Trigonal Y10CP from first principles

This crystal was modelled from Y5N (R-3m; itself a constructed crystal) by replacing N by P, then making a 1 + 1 superlattice of P and C (0001) planes.

How was it computed?
We optimised the atoms and lattice with plane-wave r2SCAN in our DFT code, keeping the symmetry. We then ran N12 (VASP) on the result. For comparison we relaxed it with PBEsol (our DFT code) and the machine-learned potential SevenNet-0.

Computing times, on virtual CPUs of a shared AMD EPYC server
Method | k-points | One run
r2SCAN (our DFT code) | 10×10×10 | 3.3 min on 2 CPUs
r2SCAN (VASP) | 10×10×10 | not given
PBEsol (our DFT code) | 10×10×10 | 1.9 min on 2 CPUs
N12 (VASP) | 10×10×10 | not given
r2SCAN+D3(BJ)-ATM (our DFT code) | 10×10×10 | 2.2 min on 2 CPUs
SevenNet-0 | n/a | under 1 s on 1 CPU
One run is the wall time to compute the 12-atom cell from scratch, at fixed geometry with those k-points, plus any analysis of its bands, orbitals and charges, which differs between methods.

The formation energy's elemental references include diamond-cubic C and orthorhombic P. N12 is a nonseparable gradient functional of the Minnesota family, fitted to molecules and solids. The density of states is a broadened average over interpolated bands, and can be 20% or more from the value at the Fermi level itself.

What does the calculation predict?
Property | r2SCAN | PBEsol | SevenNet-0 | N12
Formation energy (eV/atom) | −0.361 | −0.301 | −0.303 | n/a
Volume per atom (Å³) | 29.76 | 28.03 | 28.91 | n/a
Bulk modulus (GPa) | n/a | n/a | 49 | n/a
Density of states within 0.4 eV of E_F (states/eV per atom) | 1.21 | 1.22 | n/a | 1.32

It has no band gap in r2SCAN, and the states at the Fermi level are mainly Y d. r2SCAN-L in the program VASP has no result, as it failed a test of convergence.

What is known of its stability?
At 0 K, PBEsol finds no imaginary vibration at the zone centre.

Where are the atoms?
The crystal is trigonal, R-3m (No. 166, hexagonal axes), with a = 3.680 Å, c = 91.355 Å. Its sites are C 3a (0, 0, 0); P 3b (0, 0, 1/2); Y 6c (0, 0, 0.2509), 6c (0, 0, 0.3479), 6c (0, 0, 0.1483), 6c (0, 0, 0.0505), 6c (0, 0, 0.4474).